Relaxed structures: Pm-3m YAg(100) on Cmce LaOS(110)

10 cells of YAg(100) on 3 of LaOS(110), with [010] along [1-10]; the film is strained by +0.1% and −1.6% in the plane and +0.9% along its normal. The learned potential PET-MAD placed the film on the substrate, for up to three pairs of terminations. DFT then relaxed up to 6 Å on each side of the interface, with the rest of the substrate held and the rest of the film rigid, and the same atoms of each slab alone.

The interface (40 Ag, 42 La, 42 O, 42 S and 40 Y atoms), relaxed in r2SCAN+rVV10:
206
Lattice="0 7.23 0 -17.7677 0 0 0 0 46.08" pbc="T T F"
S -13.94 0.259 6.795
S -8.017 0.259 6.795
S -2.094 0.259 6.795
La -17.758 5.305 7.132
La -11.835 5.305 7.132
La -5.913 5.305 7.132
O -13.222 3.823 7.789
O -7.3 3.823 7.789
O -1.377 3.823 7.789
O -16.412 3.751 7.856
O -10.489 3.751 7.856
O -4.566 3.751 7.856
S -15.444 7.078 8.222
S -9.521 7.078 8.222
S -3.599 7.078 8.222
La -11.883 2.023 8.559
La -5.96 2.023 8.559
La -0.038 2.023 8.559
La -14.814 4.139 9.47
La -8.891 4.139 9.47
La -2.968 4.139 9.47
S -12.557 6.43 9.723
S -6.635 6.43 9.723
S -0.712 6.43 9.723
O -13.331 2.459 10.347
O -7.408 2.459 10.347
O -1.486 2.459 10.347
O -16.298 2.421 10.417
O -10.376 2.421 10.417
O -4.453 2.421 10.417
S -16.988 5.774 11.06
S -11.066 5.774 11.06
S -5.143 5.774 11.06
La -14.816 0.781 11.245
La -8.893 0.781 11.245
La -2.97 0.781 11.245
La -11.845 2.924 12.202
La -5.923 2.924 12.202
La 0 2.924 12.202
S -14.066 5.163 12.397
S -8.143 5.163 12.397
S -2.221 5.163 12.397
O -13.326 1.258 13.042
O -7.403 1.258 13.042
O -1.481 1.258 13.042
O -16.287 1.231 13.101
O -10.364 1.231 13.101
O -4.442 1.231 13.101
S -15.547 4.556 13.746
S -9.624 4.556 13.746
S -3.702 4.556 13.746
La -11.845 6.795 13.942
La -5.923 6.795 13.942
La 0 6.795 13.942
La -14.806 1.709 14.905
La -8.884 1.709 14.905
La -2.961 1.709 14.905
S -12.586 3.948 15.101
S -6.663 3.948 15.101
S -0.741 3.948 15.101
O -13.326 0.043 15.746
O -7.403 0.043 15.746
O -1.481 0.043 15.746
O -16.287 0.016 15.805
O -10.364 0.016 15.805
O -4.442 0.016 15.805
S -17.027 3.342 16.449
S -11.104 3.342 16.449
S -5.182 3.342 16.449
La -14.806 5.58 16.645
La -8.884 5.58 16.645
La -2.961 5.58 16.645
La -11.845 0.494 17.609
La -5.923 0.494 17.609
La 0 0.494 17.609
S -14.066 2.733 17.804
S -8.143 2.733 17.804
S -2.221 2.733 17.804
O -13.326 6.058 18.449
O -7.403 6.058 18.449
O -1.481 6.058 18.449
O -16.287 6.032 18.508
O -10.364 6.032 18.508
O -4.442 6.032 18.508
S -15.547 2.127 19.153
S -9.624 2.127 19.153
S -3.702 2.127 19.153
La -11.845 4.365 19.348
La -5.923 4.365 19.348
La 0 4.365 19.348
La -14.761 6.569 20.32
La -8.893 6.612 20.309
La -2.963 6.568 20.292
S -0.771 1.523 20.472
S -12.308 1.471 20.757
S -6.384 1.461 20.952
O -4.424 4.848 21.128
O -13.349 4.864 21.104
O -16.31 4.807 21.22
O -10.365 4.862 21.203
O -7.403 4.908 21.193
O -1.45 4.907 21.2
S -17.001 0.843 21.762
La -14.825 3.096 21.912
La -2.915 3.168 21.914
La -8.879 3.267 22.159
La -5.844 5.336 22.869
La -11.895 5.393 22.872
S -3.349 0.437 23.015
S -9.412 0.474 22.976
La -17.721 5.286 23.041
S -14.476 0.367 23.337
La -11.922 1.715 23.71
O -13.374 3.632 23.695
O -4.414 3.581 23.714
La -5.845 1.703 23.801
O -16.282 3.554 23.923
O -1.514 3.564 23.909
O -10.592 3.661 23.947
O -7.186 3.627 23.957
La -0.04 1.841 24.336
Y -14.595 4.083 25.43
Y -3.207 4.065 25.463
S -12.384 6.12 25.645
S -5.42 6.205 25.574
S -1.575 6.308 25.579
S -16.302 6.252 25.672
S -8.876 6.088 25.933
Y -10.669 4.056 26.194
Y -7.119 4.069 26.227
Y -14.302 0.519 26.575
Y -3.509 0.475 26.76
Y -0.068 4.373 26.956
Y -10.708 0.496 27.073
Y -7.101 0.514 27.125
Y -0.019 0.668 27.437
Ag -12.724 2.645 27.965
Ag -5.097 2.677 27.98
Ag -15.671 2.686 28.072
Ag -2.146 2.677 28.137
Ag -8.933 2.528 28.248
Ag -12.651 5.624 28.516
Ag -8.95 5.541 28.64
Ag -5.234 5.63 28.585
Ag -15.725 5.67 28.612
Ag -2.081 5.672 28.73
Y -14.261 0.475 30.191
Y -10.765 3.825 30.242
Y -7.118 3.82 30.248
Y -3.636 0.462 30.254
Y -0.037 3.802 30.296
Y -10.734 0.249 30.37
Y -7.159 0.244 30.387
Y -14.232 3.942 30.376
Y -3.643 3.923 30.399
Y -0.066 0.164 30.489
Ag -16.049 2.095 32.156
Ag -12.495 2.095 32.156
Ag -8.942 2.095 32.156
Ag -5.388 2.095 32.156
Ag -1.835 2.095 32.156
Ag -16.049 5.71 32.156
Ag -12.495 5.71 32.156
Ag -8.942 5.71 32.156
Ag -5.388 5.71 32.156
Ag -1.835 5.71 32.156
Y -14.272 0.288 33.977
Y -10.719 0.288 33.977
Y -7.165 0.288 33.977
Y -3.612 0.288 33.977
Y -0.058 0.288 33.977
Y -14.272 3.903 33.977
Y -10.719 3.903 33.977
Y -7.165 3.903 33.977
Y -3.612 3.903 33.977
Y -0.058 3.903 33.977
Ag -16.047 2.099 35.774
Ag -12.493 2.099 35.774
Ag -8.94 2.099 35.774
Ag -5.386 2.099 35.774
Ag -1.833 2.099 35.774
Ag -16.047 5.713 35.774
Ag -12.493 5.713 35.774
Ag -8.94 5.713 35.774
Ag -5.386 5.713 35.774
Ag -1.833 5.713 35.774
Y -14.273 0.285 37.61
Y -10.719 0.285 37.61
Y -7.165 0.285 37.61
Y -3.612 0.285 37.61
Y -0.058 0.285 37.61
Y -14.273 3.9 37.61
Y -10.719 3.9 37.61
Y -7.165 3.9 37.61
Y -3.612 3.9 37.61
Y -0.058 3.9 37.61
Ag -16.047 2.097 39.343
Ag -12.494 2.097 39.343
Ag -8.94 2.097 39.343
Ag -5.387 2.097 39.343
Ag -1.833 2.097 39.343
Ag -16.047 5.712 39.343
Ag -12.494 5.712 39.343
Ag -8.94 5.712 39.343
Ag -5.387 5.712 39.343
Ag -1.833 5.712 39.343

The strained slab of Pm-3m YAg(100) alone (40 Ag and 40 Y atoms), relaxed in r2SCAN+rVV10:
80
Lattice="0 7.23 0 -17.7677 0 0 0 0 25.6" pbc="T T F"
Y -14.383 0.297 6.581
Y -10.83 0.295 6.573
Y -7.272 0.297 6.567
Y -3.712 0.299 6.573
Y -0.161 0.295 6.582
Y -14.374 3.912 6.57
Y -10.819 3.912 6.576
Y -7.272 3.912 6.581
Y -3.725 3.913 6.578
Y -0.169 3.911 6.567
Ag -16.158 2.118 8.218
Ag -12.6 2.106 8.218
Ag -9.049 2.095 8.218
Ag -5.496 2.095 8.22
Ag -1.941 2.109 8.221
Ag -16.156 5.706 8.22
Ag -12.602 5.717 8.219
Ag -9.047 5.728 8.219
Ag -5.496 5.731 8.218
Ag -1.941 5.715 8.219
Y -14.382 0.296 10.091
Y -10.828 0.295 10.093
Y -7.273 0.296 10.094
Y -3.717 0.295 10.093
Y -0.164 0.297 10.092
Y -14.377 3.91 10.094
Y -10.824 3.91 10.091
Y -7.272 3.911 10.091
Y -3.721 3.91 10.092
Y -0.167 3.912 10.094
Ag -16.157 2.103 11.896
Ag -12.604 2.103 11.896
Ag -9.05 2.103 11.896
Ag -5.496 2.103 11.896
Ag -1.943 2.103 11.896
Ag -16.157 5.718 11.896
Ag -12.604 5.718 11.896
Ag -9.05 5.718 11.896
Ag -5.496 5.718 11.896
Ag -1.943 5.718 11.896
Y -14.38 0.295 13.717
Y -10.827 0.295 13.717
Y -7.273 0.295 13.717
Y -3.72 0.295 13.717
Y -0.166 0.295 13.717
Y -14.38 3.91 13.717
Y -10.827 3.91 13.717
Y -7.273 3.91 13.717
Y -3.72 3.91 13.717
Y -0.166 3.91 13.717
Ag -16.155 2.106 15.514
Ag -12.601 2.106 15.514
Ag -9.048 2.106 15.514
Ag -5.494 2.106 15.514
Ag -1.941 2.106 15.514
Ag -16.155 5.721 15.514
Ag -12.601 5.721 15.514
Ag -9.048 5.721 15.514
Ag -5.494 5.721 15.514
Ag -1.941 5.721 15.514
Y -14.381 0.293 17.35
Y -10.827 0.293 17.35
Y -7.273 0.293 17.35
Y -3.72 0.293 17.35
Y -0.166 0.293 17.35
Y -14.381 3.908 17.35
Y -10.827 3.908 17.35
Y -7.273 3.908 17.35
Y -3.72 3.908 17.35
Y -0.166 3.908 17.35
Ag -16.155 2.105 19.083
Ag -12.602 2.105 19.083
Ag -9.048 2.105 19.083
Ag -5.495 2.105 19.083
Ag -1.941 2.105 19.083
Ag -16.155 5.72 19.083
Ag -12.602 5.72 19.083
Ag -9.048 5.72 19.083
Ag -5.495 5.72 19.083
Ag -1.941 5.72 19.083
